Relaxed structures from a DFT study of the Ti adatom on Si-terminated C49 TiSi2(010)

They can include metastable forms and reference structures, such as a clean host or a free molecule. Learned potentials proposed many of the starting structures, and made any amorphous part.

A slab (Si56Ti25), relaxed in r2SCAN with the first 32 atoms held:
81
Lattice="7.0539 -7.1303 0 7.0539 7.1303 0 0 0 24" pbc="T T F"
Si 7.054 -4.457 6.5
Si 3.527 -0.891 6.5
Si 7.054 -0.891 6.5
Si 10.581 -0.891 6.5
Si 3.527 2.674 6.5
Si 7.054 2.674 6.5
Si 10.581 2.674 6.5
Si 7.054 6.239 6.5
Ti 5.29 -2.674 7.106
Ti 8.817 -2.674 7.106
Ti 1.763 0.891 7.106
Ti 5.29 0.891 7.106
Ti 8.817 0.891 7.106
Ti 12.344 0.891 7.106
Ti 5.29 4.456 7.106
Ti 8.817 4.456 7.106
Si 7.054 -6.239 9.094
Si 5.29 -4.457 9.086
Si 8.817 -4.457 9.086
Si 3.527 -2.674 9.094
Si 7.054 -2.674 9.094
Si 10.581 -2.674 9.094
Si 1.763 -0.891 9.086
Si 5.29 -0.891 9.086
Si 8.817 -0.891 9.086
Si 12.344 -0.891 9.086
Si 3.527 0.891 9.094
Si 7.054 0.891 9.094
Si 10.581 0.891 9.094
Si 5.29 2.674 9.086
Si 8.817 2.674 9.086
Si 7.054 4.456 9.094
Ti 7.051 -4.447 11.079
Ti 3.526 -0.883 11.087
Ti 7.063 -0.907 11.091
Ti 10.567 -0.901 11.077
Ti 3.533 2.674 11.078
Ti 7.063 2.673 11.072
Ti 10.571 2.676 11.079
Ti 7.059 6.245 11.072
Si 5.301 -2.679 11.708
Si 5.306 0.888 11.691
Si 8.812 0.874 11.716
Si 12.328 0.898 11.678
Si 5.298 4.451 11.659
Si 8.814 4.475 11.713
Si 8.802 -2.726 11.816
Si 1.766 0.937 11.787
Si 5.286 -4.453 13.327
Si 5.298 -0.903 13.302
Si 12.333 -0.9 13.258
Si 5.31 2.667 13.284
Si 8.806 2.665 13.296
Si 1.76 -0.875 13.371
Si 8.818 -0.901 13.361
Si 8.809 -4.479 13.608
Ti 7 -6.253 13.707
Ti 3.498 -2.69 13.79
Ti 10.642 -2.658 13.784
Ti 3.573 0.895 13.816
Ti 7.06 0.885 13.844
Ti 10.592 0.881 13.842
Ti 7.041 4.447 13.802
Ti 7.037 -2.663 13.958
Si 7.084 6.316 15.673
Si 9.006 -2.691 15.809
Si 3.511 -0.814 15.788
Si 3.538 2.632 15.809
Si 5.037 -2.635 15.856
Si 10.687 -0.865 15.914
Si 5.296 0.89 15.946
Si 12.467 1.055 15.871
Si 7.024 2.683 15.925
Si 10.568 2.652 15.874
Si 8.759 4.407 15.892
Si 5.298 4.475 15.929
Si 8.846 0.907 15.977
Ti 8.022 -5.447 16.136
Si 7.092 -0.743 16.078
Si 6.996 -2.991 17.01
Si 1.732 -0.804 17.367

A slab (Si56Ti25), relaxed in r2SCAN with the first 32 atoms held:
81
Lattice="7.0539 -7.1303 0 7.0539 7.1303 0 0 0 24" pbc="T T F"
Si 7.054 -4.457 6.5
Si 3.527 -0.891 6.5
Si 7.054 -0.891 6.5
Si 10.581 -0.891 6.5
Si 3.527 2.674 6.5
Si 7.054 2.674 6.5
Si 10.581 2.674 6.5
Si 7.054 6.239 6.5
Ti 5.29 -2.674 7.106
Ti 8.817 -2.674 7.106
Ti 1.763 0.891 7.106
Ti 5.29 0.891 7.106
Ti 8.817 0.891 7.106
Ti 12.344 0.891 7.106
Ti 5.29 4.456 7.106
Ti 8.817 4.456 7.106
Si 7.054 -6.239 9.094
Si 5.29 -4.457 9.086
Si 8.817 -4.457 9.086
Si 3.527 -2.674 9.094
Si 7.054 -2.674 9.094
Si 10.581 -2.674 9.094
Si 1.763 -0.891 9.086
Si 5.29 -0.891 9.086
Si 8.817 -0.891 9.086
Si 12.344 -0.891 9.086
Si 3.527 0.891 9.094
Si 7.054 0.891 9.094
Si 10.581 0.891 9.094
Si 5.29 2.674 9.086
Si 8.817 2.674 9.086
Si 7.054 4.456 9.094
Ti 7.06 -4.453 11.084
Ti 3.531 -0.881 11.085
Ti 7.051 -0.894 11.082
Ti 10.573 -0.897 11.069
Ti 3.536 2.671 11.081
Ti 7.055 2.676 11.084
Ti 10.574 2.675 11.074
Ti 7.061 6.241 11.077
Si 5.292 -2.686 11.722
Si 5.283 0.902 11.736
Si 8.812 0.887 11.686
Si 12.331 0.903 11.685
Si 5.298 4.445 11.692
Si 8.817 4.466 11.7
Si 8.816 -2.715 11.769
Si 1.787 0.926 11.774
Si 1.774 -0.902 13.341
Si 5.278 -0.891 13.318
Si 8.806 -0.874 13.311
Si 12.328 -0.894 13.272
Si 5.282 2.681 13.346
Si 8.801 2.672 13.286
Si 5.319 -4.461 13.363
Si 8.793 -4.465 13.54
Ti 7.039 -6.289 13.694
Ti 3.515 -2.717 13.796
Ti 7.057 -2.632 13.824
Ti 10.599 -2.623 13.779
Ti 7.057 0.904 13.836
Ti 10.57 0.892 13.818
Ti 3.539 0.879 13.939
Ti 7.042 4.47 13.856
Si 12.433 0.933 15.707
Si 5.381 -2.71 15.813
Si 3.589 -1.14 15.824
Si 3.504 2.84 15.76
Si 7.243 6.396 15.827
Si 8.772 -2.651 15.873
Si 7.035 -0.873 15.911
Si 10.584 -0.905 15.905
Si 10.522 2.623 15.899
Si 7.067 2.705 15.944
Si 5.292 4.543 15.935
Si 8.8 4.452 15.921
Si 8.816 0.873 15.961
Ti 7.846 -5.213 16.111
Si 5.432 0.958 16.104
Si 3.152 0.815 16.96
Si 5.37 -4.488 17.406

A slab (Si56Ti25), relaxed in r2SCAN with the first 32 atoms held:
81
Lattice="7.0539 -7.1303 0 7.0539 7.1303 0 0 0 24" pbc="T T F"
Si 7.054 -4.457 6.5
Si 3.527 -0.891 6.5
Si 7.054 -0.891 6.5
Si 10.581 -0.891 6.5
Si 3.527 2.674 6.5
Si 7.054 2.674 6.5
Si 10.581 2.674 6.5
Si 7.054 6.239 6.5
Ti 5.29 -2.674 7.106
Ti 8.817 -2.674 7.106
Ti 1.763 0.891 7.106
Ti 5.29 0.891 7.106
Ti 8.817 0.891 7.106
Ti 12.344 0.891 7.106
Ti 5.29 4.456 7.106
Ti 8.817 4.456 7.106
Si 7.054 -6.239 9.094
Si 5.29 -4.457 9.086
Si 8.817 -4.457 9.086
Si 3.527 -2.674 9.094
Si 7.054 -2.674 9.094
Si 10.581 -2.674 9.094
Si 1.763 -0.891 9.086
Si 5.29 -0.891 9.086
Si 8.817 -0.891 9.086
Si 12.344 -0.891 9.086
Si 3.527 0.891 9.094
Si 7.054 0.891 9.094
Si 10.581 0.891 9.094
Si 5.29 2.674 9.086
Si 8.817 2.674 9.086
Si 7.054 4.456 9.094
Ti 7.063 -4.455 11.083
Ti 3.518 -0.888 11.083
Ti 7.053 -0.895 11.076
Ti 10.582 -0.895 11.076
Ti 3.517 2.675 11.083
Ti 7.065 2.671 11.077
Ti 10.57 2.671 11.077
Ti 7.063 6.243 11.083
Si 5.28 -2.685 11.681
Si 5.282 0.903 11.701
Si 8.817 0.861 11.733
Si 12.353 0.903 11.701
Si 5.301 4.446 11.681
Si 8.817 4.477 11.74
Si 8.817 -2.669 11.754
Si 1.763 0.895 11.78
Si 5.278 -4.454 13.319
Si 5.281 -0.894 13.274
Si 12.354 -0.894 13.274
Si 5.302 2.676 13.319
Si 8.817 2.658 13.307
Si 8.817 -4.453 13.445
Si 1.764 -0.878 13.45
Si 8.817 -0.895 13.413
Ti 7.018 -6.219 13.837
Ti 3.537 -2.705 13.812
Ti 7.013 -2.646 13.79
Ti 10.622 -2.646 13.79
Ti 3.563 0.911 13.837
Ti 7.048 0.879 13.82
Ti 10.586 0.879 13.819
Ti 7.044 4.426 13.812
Si 3.486 -0.877 15.739
Si 7.095 6.254 15.74
Si 6.879 -4.373 15.787
Si 3.703 2.758 15.785
Si 8.817 4.271 15.846
Si 8.818 -2.758 15.851
Si 5.328 0.832 15.949
Si 12.306 0.832 15.947
Si 7.003 2.621 15.886
Si 10.632 2.621 15.886
Si 5.261 -2.62 15.959
Si 7.08 -0.926 15.951
Si 10.555 -0.926 15.951
Si 8.818 0.872 16.02
Si 5.32 4.511 15.959
Ti 1.765 1.195 16.18
Si 1.763 -1.089 17.423

A slab (Si56Ti25), relaxed in r2SCAN with the first 32 atoms held:
81
Lattice="7.0539 -7.1303 0 7.0539 7.1303 0 0 0 24" pbc="T T F"
Si 7.054 -4.457 6.5
Si 3.527 -0.891 6.5
Si 7.054 -0.891 6.5
Si 10.581 -0.891 6.5
Si 3.527 2.674 6.5
Si 7.054 2.674 6.5
Si 10.581 2.674 6.5
Si 7.054 6.239 6.5
Ti 5.29 -2.674 7.106
Ti 8.817 -2.674 7.106
Ti 1.763 0.891 7.106
Ti 5.29 0.891 7.106
Ti 8.817 0.891 7.106
Ti 12.344 0.891 7.106
Ti 5.29 4.456 7.106
Ti 8.817 4.456 7.106
Si 7.054 -6.239 9.094
Si 5.29 -4.457 9.086
Si 8.817 -4.457 9.086
Si 3.527 -2.674 9.094
Si 7.054 -2.674 9.094
Si 10.581 -2.674 9.094
Si 1.763 -0.891 9.086
Si 5.29 -0.891 9.086
Si 8.817 -0.891 9.086
Si 12.344 -0.891 9.086
Si 3.527 0.891 9.094
Si 7.054 0.891 9.094
Si 10.581 0.891 9.094
Si 5.29 2.674 9.086
Si 8.817 2.674 9.086
Si 7.054 4.456 9.094
Ti 7.053 -4.456 11.085
Ti 3.526 -0.891 11.076
Ti 7.055 -0.903 11.09
Ti 10.58 -0.892 11.076
Ti 3.533 2.674 11.071
Ti 7.053 2.674 11.08
Ti 10.576 2.674 11.074
Ti 7.055 6.251 11.09
Si 5.287 -2.697 11.747
Si 8.822 -2.709 11.734
Si 1.768 0.926 11.734
Si 5.291 0.884 11.691
Si 8.814 0.901 11.706
Si 12.341 0.914 11.747
Si 8.814 4.446 11.706
Si 5.291 4.464 11.691
Si 1.768 -0.884 13.288
Si 5.283 -0.877 13.334
Si 8.822 -0.899 13.288
Si 12.337 -0.905 13.335
Si 5.308 2.674 13.29
Si 5.299 -4.457 13.431
Si 8.82 2.674 13.368
Si 8.782 -4.457 13.457
Ti 7.035 -6.273 13.825
Ti 10.606 -2.684 13.817
Ti 3.501 -2.646 13.8
Ti 7.035 -2.64 13.825
Ti 3.552 0.901 13.817
Ti 7.065 0.893 13.808
Ti 10.555 0.864 13.8
Ti 7.065 4.455 13.808
Si 8.782 -2.713 15.768
Si 1.728 0.931 15.769
Si 3.674 2.674 15.844
Si 10.7 2.674 15.824
Si 5.215 -2.455 15.861
Si 3.466 -0.855 15.928
Si 10.52 -0.929 15.929
Si 7.122 -0.826 15.912
Si 12.269 0.672 15.861
Si 5.341 0.869 15.93
Si 7.084 2.674 15.92
Si 5.34 4.478 15.93
Si 7.122 6.174 15.913
Si 8.869 0.93 15.992
Si 8.87 4.418 15.992
Ti 6.696 -4.456 16.069
Si 8.957 -4.456 17.446

A slab (Si56Ti25), relaxed in r2SCAN with the first 32 atoms held:
81
Lattice="7.0539 -7.1303 0 7.0539 7.1303 0 0 0 24" pbc="T T F"
Si 7.054 -4.457 6.5
Si 3.527 -0.891 6.5
Si 7.054 -0.891 6.5
Si 10.581 -0.891 6.5
Si 3.527 2.674 6.5
Si 7.054 2.674 6.5
Si 10.581 2.674 6.5
Si 7.054 6.239 6.5
Ti 5.29 -2.674 7.106
Ti 8.817 -2.674 7.106
Ti 1.763 0.891 7.106
Ti 5.29 0.891 7.106
Ti 8.817 0.891 7.106
Ti 12.344 0.891 7.106
Ti 5.29 4.456 7.106
Ti 8.817 4.456 7.106
Si 7.054 -6.239 9.094
Si 5.29 -4.457 9.086
Si 8.817 -4.457 9.086
Si 3.527 -2.674 9.094
Si 7.054 -2.674 9.094
Si 10.581 -2.674 9.094
Si 1.763 -0.891 9.086
Si 5.29 -0.891 9.086
Si 8.817 -0.891 9.086
Si 12.344 -0.891 9.086
Si 3.527 0.891 9.094
Si 7.054 0.891 9.094
Si 10.581 0.891 9.094
Si 5.29 2.674 9.086
Si 8.817 2.674 9.086
Si 7.054 4.456 9.094
Ti 7.059 -4.46 11.08
Ti 3.527 -0.891 11.081
Ti 7.049 -0.888 11.08
Ti 10.581 -0.888 11.077
Ti 3.527 2.674 11.081
Ti 7.049 2.671 11.08
Ti 10.581 2.671 11.077
Ti 7.059 6.242 11.08
Si 5.287 -2.685 11.711
Si 8.821 -2.662 11.711
Si 1.777 0.891 11.714
Si 5.277 0.891 11.713
Si 8.815 0.891 11.725
Si 12.346 0.891 11.725
Si 8.821 4.445 11.711
Si 5.287 4.468 11.711
Si 8.819 -4.457 13.324
Si 1.765 -0.89 13.324
Si 5.289 -0.89 13.324
Si 5.289 2.673 13.324
Si 5.289 -4.455 13.365
Si 8.819 -0.892 13.364
Si 12.343 -0.892 13.364
Si 8.819 2.675 13.364
Ti 7.055 -6.239 13.834
Ti 3.527 -2.67 13.838
Ti 7.054 -2.674 13.771
Ti 10.581 -2.678 13.838
Ti 7.053 0.891 13.835
Ti 10.581 0.891 13.817
Ti 7.054 4.457 13.771
Ti 3.527 0.891 13.893
Si 7.02 -4.406 15.855
Si 5.338 -2.697 15.914
Si 8.77 -2.65 15.914
Si 3.527 -1.037 15.898
Si 7.088 -0.941 15.854
Si 10.581 -0.858 15.931
Si 1.613 0.892 15.894
Si 5.442 0.892 15.895
Si 10.581 2.641 15.931
Si 7.088 2.724 15.854
Si 3.527 2.82 15.899
Si 8.77 4.434 15.914
Si 5.338 4.48 15.914
Si 7.02 6.189 15.855
Si 8.85 0.892 16.001
Si 12.313 0.892 16.002
Ti 3.527 0.892 17.347

A slab (Si56Ti25), relaxed in r2SCAN with the first 32 atoms held:
81
Lattice="7.0539 -7.1303 0 7.0539 7.1303 0 0 0 24" pbc="T T F"
Si 7.054 -4.457 6.5
Si 3.527 -0.891 6.5
Si 7.054 -0.891 6.5
Si 10.581 -0.891 6.5
Si 3.527 2.674 6.5
Si 7.054 2.674 6.5
Si 10.581 2.674 6.5
Si 7.054 6.239 6.5
Ti 5.29 -2.674 7.106
Ti 8.817 -2.674 7.106
Ti 1.763 0.891 7.106
Ti 5.29 0.891 7.106
Ti 8.817 0.891 7.106
Ti 12.344 0.891 7.106
Ti 5.29 4.456 7.106
Ti 8.817 4.456 7.106
Si 7.054 -6.239 9.094
Si 5.29 -4.457 9.086
Si 8.817 -4.457 9.086
Si 3.527 -2.674 9.094
Si 7.054 -2.674 9.094
Si 10.581 -2.674 9.094
Si 1.763 -0.891 9.086
Si 5.29 -0.891 9.086
Si 8.817 -0.891 9.086
Si 12.344 -0.891 9.086
Si 3.527 0.891 9.094
Si 7.054 0.891 9.094
Si 10.581 0.891 9.094
Si 5.29 2.674 9.086
Si 8.817 2.674 9.086
Si 7.054 4.456 9.094
Ti 7.06 -4.453 11.081
Ti 3.516 -0.881 11.088
Ti 7.052 -0.888 11.079
Ti 10.586 -0.89 11.071
Ti 3.516 2.664 11.088
Ti 7.052 2.67 11.079
Ti 10.586 2.672 11.071
Ti 7.06 6.236 11.081
Si 5.285 -2.672 11.692
Si 8.819 -2.675 11.717
Si 5.267 0.891 11.708
Si 8.826 0.891 11.677
Si 12.369 0.891 11.729
Si 5.285 4.455 11.692
Si 8.819 4.458 11.718
Si 1.764 0.891 11.788
Si 5.302 -4.434 13.334
Si 5.264 -0.875 13.315
Si 8.842 -0.865 13.319
Si 12.356 -0.914 13.334
Si 8.842 2.648 13.319
Si 5.264 2.658 13.315
Si 8.794 -4.448 13.403
Si 1.74 -0.899 13.405
Ti 3.526 -2.691 13.774
Ti 10.58 -2.657 13.774
Ti 7.044 -2.602 13.788
Ti 7.056 0.891 13.792
Ti 10.623 0.891 13.804
Ti 7.044 4.384 13.788
Ti 7.027 -6.239 13.86
Ti 3.511 0.891 13.984
Si 7.015 -4.259 15.728
Si 7.015 6.041 15.728
Si 3.379 -1.048 15.825
Si 3.379 2.83 15.825
Si 5.25 -2.605 15.861
Si 8.853 -2.548 15.927
Si 7.099 -0.88 15.915
Si 10.669 -0.864 15.877
Si 8.878 0.891 15.898
Si 10.669 2.646 15.877
Si 7.099 2.663 15.916
Si 8.853 4.33 15.927
Si 5.25 4.388 15.861
Si 5.561 0.891 16.024
Si 12.418 0.891 16.124
Ti 0.98 0.891 16.613
Si 3.563 0.891 17.171

A slab (Si56Ti25), relaxed in r2SCAN with the first 32 atoms held:
81
Lattice="7.0539 -7.1303 0 7.0539 7.1303 0 0 0 24" pbc="T T F"
Si 7.054 -4.457 6.5
Si 3.527 -0.891 6.5
Si 7.054 -0.891 6.5
Si 10.581 -0.891 6.5
Si 3.527 2.674 6.5
Si 7.054 2.674 6.5
Si 10.581 2.674 6.5
Si 7.054 6.239 6.5
Ti 5.29 -2.674 7.106
Ti 8.817 -2.674 7.106
Ti 1.763 0.891 7.106
Ti 5.29 0.891 7.106
Ti 8.817 0.891 7.106
Ti 12.344 0.891 7.106
Ti 5.29 4.456 7.106
Ti 8.817 4.456 7.106
Si 7.054 -6.239 9.094
Si 5.29 -4.457 9.086
Si 8.817 -4.457 9.086
Si 3.527 -2.674 9.094
Si 7.054 -2.674 9.094
Si 10.581 -2.674 9.094
Si 1.763 -0.891 9.086
Si 5.29 -0.891 9.086
Si 8.817 -0.891 9.086
Si 12.344 -0.891 9.086
Si 3.527 0.891 9.094
Si 7.054 0.891 9.094
Si 10.581 0.891 9.094
Si 5.29 2.674 9.086
Si 8.817 2.674 9.086
Si 7.054 4.456 9.094
Ti 7.054 -4.46 11.095
Ti 3.536 -0.893 11.075
Ti 7.054 -0.908 11.086
Ti 10.571 -0.893 11.075
Ti 3.533 2.673 11.077
Ti 7.054 2.682 11.062
Ti 10.575 2.673 11.077
Ti 7.054 6.256 11.086
Si 5.309 -2.703 11.747
Si 8.799 -2.703 11.747
Si 1.771 0.904 11.729
Si 5.307 0.895 11.694
Si 8.8 0.895 11.695
Si 12.336 0.904 11.729
Si 5.294 4.467 11.691
Si 8.814 4.467 11.691
Si 1.79 -0.883 13.332
Si 5.312 -0.905 13.309
Si 8.796 -0.905 13.309
Si 12.317 -0.883 13.333
Si 5.326 2.693 13.311
Si 8.782 2.693 13.312
Si 5.298 -4.475 13.425
Si 8.81 -4.475 13.424
Ti 7.054 -6.269 13.849
Ti 3.513 -2.68 13.772
Ti 10.595 -2.68 13.772
Ti 3.596 0.888 13.79
Ti 7.053 0.898 13.81
Ti 10.512 0.888 13.79
Ti 7.054 4.508 13.804
Ti 7.054 -2.69 13.995
Si 3.598 -0.937 15.823
Si 10.51 -0.937 15.824
Si 1.961 0.821 15.772
Si 12.147 0.821 15.773
Si 5.125 -2.812 15.865
Si 8.982 -2.812 15.864
Si 3.652 2.702 15.859
Si 7.053 2.739 15.86
Si 10.456 2.702 15.86
Si 5.325 4.541 15.927
Si 8.783 4.541 15.926
Si 7.054 -0.642 16.006
Si 5.298 0.932 15.971
Si 8.809 0.932 15.971
Si 7.054 6.317 16.09
Ti 7.054 -5.178 16.554
Si 7.053 -2.613 17.218

A slab (Si56Ti25), relaxed in r2SCAN with the first 32 atoms held:
81
Lattice="7.0539 -7.1303 0 7.0539 7.1303 0 0 0 24" pbc="T T F"
Si 7.054 -4.457 6.5
Si 3.527 -0.891 6.5
Si 7.054 -0.891 6.5
Si 10.581 -0.891 6.5
Si 3.527 2.674 6.5
Si 7.054 2.674 6.5
Si 10.581 2.674 6.5
Si 7.054 6.239 6.5
Ti 5.29 -2.674 7.106
Ti 8.817 -2.674 7.106
Ti 1.763 0.891 7.106
Ti 5.29 0.891 7.106
Ti 8.817 0.891 7.106
Ti 12.344 0.891 7.106
Ti 5.29 4.456 7.106
Ti 8.817 4.456 7.106
Si 7.054 -6.239 9.094
Si 5.29 -4.457 9.086
Si 8.817 -4.457 9.086
Si 3.527 -2.674 9.094
Si 7.054 -2.674 9.094
Si 10.581 -2.674 9.094
Si 1.763 -0.891 9.086
Si 5.29 -0.891 9.086
Si 8.817 -0.891 9.086
Si 12.344 -0.891 9.086
Si 3.527 0.891 9.094
Si 7.054 0.891 9.094
Si 10.581 0.891 9.094
Si 5.29 2.674 9.086
Si 8.817 2.674 9.086
Si 7.054 4.456 9.094
Ti 7.072 -4.449 11.068
Ti 3.547 -0.908 11.079
Ti 7.043 -0.908 11.083
Ti 10.591 -0.875 11.088
Ti 3.537 2.676 11.081
Ti 7.046 2.676 11.083
Ti 10.553 2.675 11.06
Ti 7.041 6.246 11.081
Si 8.827 -2.681 11.694
Si 1.788 0.893 11.677
Si 5.296 0.874 11.714
Si 8.802 0.899 11.684
Si 8.808 4.449 11.681
Si 5.286 4.471 11.72
Si 5.289 -2.771 11.847
Si 12.327 0.997 11.83
Si 8.817 -4.455 13.319
Si 1.788 -0.898 13.262
Si 5.298 -0.896 13.338
Si 8.822 -0.896 13.259
Si 12.339 -0.881 13.337
Si 5.301 2.673 13.297
Si 8.819 2.673 13.307
Ti 7.096 -6.266 13.681
Ti 3.495 -2.653 13.825
Ti 7.072 -2.647 13.843
Ti 7.06 0.891 13.844
Ti 10.546 0.894 13.833
Ti 7.068 4.457 13.848
Si 5.307 -4.466 13.874
Ti 10.592 -2.693 13.863
Ti 3.534 0.887 13.852
Si 1.706 0.933 15.713
Si 7.023 6.311 15.691
Si 8.798 -2.623 15.832
Si 10.51 -0.879 15.811
Si 10.652 2.648 15.843
Si 5.329 -2.752 15.918
Si 3.545 -0.945 15.942
Si 7.049 -0.896 15.892
Si 8.829 0.902 15.934
Si 3.581 2.615 15.913
Si 5.357 4.416 15.926
Si 5.318 0.872 16.017
Si 7.092 2.658 15.957
Si 8.862 4.464 15.964
Ti 6.282 -5.44 16.243
Si 12.32 -0.73 17.335
Si 8.67 -4.437 17.36

A slab (Si56Ti25), relaxed in r2SCAN with the first 32 atoms held:
81
Lattice="7.0539 -7.1303 0 7.0539 7.1303 0 0 0 24" pbc="T T F"
Si 7.054 -4.457 6.5
Si 3.527 -0.891 6.5
Si 7.054 -0.891 6.5
Si 10.581 -0.891 6.5
Si 3.527 2.674 6.5
Si 7.054 2.674 6.5
Si 10.581 2.674 6.5
Si 7.054 6.239 6.5
Ti 5.29 -2.674 7.106
Ti 8.817 -2.674 7.106
Ti 1.763 0.891 7.106
Ti 5.29 0.891 7.106
Ti 8.817 0.891 7.106
Ti 12.344 0.891 7.106
Ti 5.29 4.456 7.106
Ti 8.817 4.456 7.106
Si 7.054 -6.239 9.094
Si 5.29 -4.457 9.086
Si 8.817 -4.457 9.086
Si 3.527 -2.674 9.094
Si 7.054 -2.674 9.094
Si 10.581 -2.674 9.094
Si 1.763 -0.891 9.086
Si 5.29 -0.891 9.086
Si 8.817 -0.891 9.086
Si 12.344 -0.891 9.086
Si 3.527 0.891 9.094
Si 7.054 0.891 9.094
Si 10.581 0.891 9.094
Si 5.29 2.674 9.086
Si 8.817 2.674 9.086
Si 7.054 4.456 9.094
Ti 7.057 -4.447 11.079
Ti 3.541 -0.901 11.076
Ti 7.045 -0.908 11.091
Ti 10.582 -0.883 11.087
Ti 3.536 2.676 11.079
Ti 7.044 2.673 11.072
Ti 10.574 2.674 11.078
Ti 7.048 6.244 11.072
Si 8.807 -2.68 11.708
Si 1.78 0.898 11.678
Si 5.295 0.874 11.716
Si 8.802 0.888 11.691
Si 5.293 4.474 11.713
Si 8.81 4.451 11.659
Si 5.306 -2.726 11.816
Si 12.341 0.937 11.787
Si 8.822 -4.453 13.328
Si 1.774 -0.9 13.258
Si 8.81 -0.903 13.302
Si 5.302 2.664 13.296
Si 8.797 2.666 13.283
Si 5.29 -0.901 13.361
Si 12.348 -0.875 13.371
Si 5.298 -4.479 13.607
Ti 7.108 -6.254 13.707
Ti 3.466 -2.658 13.784
Ti 10.61 -2.69 13.79
Ti 3.516 0.881 13.842
Ti 7.048 0.885 13.845
Ti 10.534 0.895 13.816
Ti 7.066 4.447 13.802
Ti 7.071 -2.663 13.958
Si 7.024 6.316 15.673
Si 5.102 -2.691 15.809
Si 10.596 -0.814 15.787
Si 10.57 2.633 15.809
Si 9.071 -2.635 15.856
Si 3.421 -0.866 15.914
Si 8.812 0.89 15.947
Si 1.64 1.055 15.87
Si 3.54 2.652 15.874
Si 7.084 2.683 15.925
Si 5.348 4.406 15.892
Si 8.809 4.474 15.929
Si 5.262 0.906 15.977
Ti 6.086 -5.447 16.135
Si 7.016 -0.743 16.08
Si 7.111 -2.992 17.01
Si 12.374 -0.803 17.366

A slab (Si56Ti25), relaxed in r2SCAN with the first 32 atoms held:
81
Lattice="7.0539 -7.1303 0 7.0539 7.1303 0 0 0 24" pbc="T T F"
Si 7.054 -4.457 6.5
Si 3.527 -0.891 6.5
Si 7.054 -0.891 6.5
Si 10.581 -0.891 6.5
Si 3.527 2.674 6.5
Si 7.054 2.674 6.5
Si 10.581 2.674 6.5
Si 7.054 6.239 6.5
Ti 5.29 -2.674 7.106
Ti 8.817 -2.674 7.106
Ti 1.763 0.891 7.106
Ti 5.29 0.891 7.106
Ti 8.817 0.891 7.106
Ti 12.344 0.891 7.106
Ti 5.29 4.456 7.106
Ti 8.817 4.456 7.106
Si 7.054 -6.239 9.094
Si 5.29 -4.457 9.086
Si 8.817 -4.457 9.086
Si 3.527 -2.674 9.094
Si 7.054 -2.674 9.094
Si 10.581 -2.674 9.094
Si 1.763 -0.891 9.086
Si 5.29 -0.891 9.086
Si 8.817 -0.891 9.086
Si 12.344 -0.891 9.086
Si 3.527 0.891 9.094
Si 7.054 0.891 9.094
Si 10.581 0.891 9.094
Si 5.29 2.674 9.086
Si 8.817 2.674 9.086
Si 7.054 4.456 9.094
Ti 7.059 -4.452 11.091
Ti 3.534 -0.883 11.085
Ti 7.054 -0.899 11.088
Ti 10.573 -0.894 11.07
Ti 3.528 2.668 11.086
Ti 7.056 2.675 11.073
Ti 10.576 2.676 11.075
Ti 7.056 6.242 11.071
Si 5.308 -2.677 11.724
Si 5.289 0.889 11.722
Si 8.813 0.896 11.691
Si 12.335 0.897 11.684
Si 5.299 4.455 11.668
Si 8.812 4.464 11.701
Si 8.8 -2.707 11.766
Si 1.775 0.906 11.771
Si 5.303 -4.46 13.343
Si 5.293 -0.892 13.338
Si 8.812 -0.884 13.309
Si 12.339 -0.897 13.279
Si 5.299 2.674 13.297
Si 8.807 2.668 13.311
Si 1.76 -0.893 13.358
Si 8.79 -4.474 13.483
Ti 7.02 -6.273 13.728
Ti 3.511 -2.699 13.744
Ti 10.623 -2.634 13.741
Ti 7.066 0.902 13.818
Ti 10.582 0.883 13.825
Ti 7.041 4.455 13.826
Ti 7.052 -2.647 13.944
Ti 3.551 0.89 13.93
Si 5.117 -2.71 15.835
Si 8.985 -2.601 15.786
Si 3.501 -1.055 15.797
Si 3.594 2.825 15.751
Si 7.258 6.385 15.806
Si 10.688 -0.841 15.875
Si 12.483 1.072 15.851
Si 7.071 2.687 15.937
Si 10.547 2.663 15.866
Si 8.804 4.429 15.914
Si 5.335 4.542 15.906
Si 7.078 -0.778 16.02
Si 5.398 0.926 16.034
Si 8.829 0.906 15.972
Ti 7.997 -5.249 16.087
Si 3.194 0.858 17.049
Si 7.037 -2.952 17.095
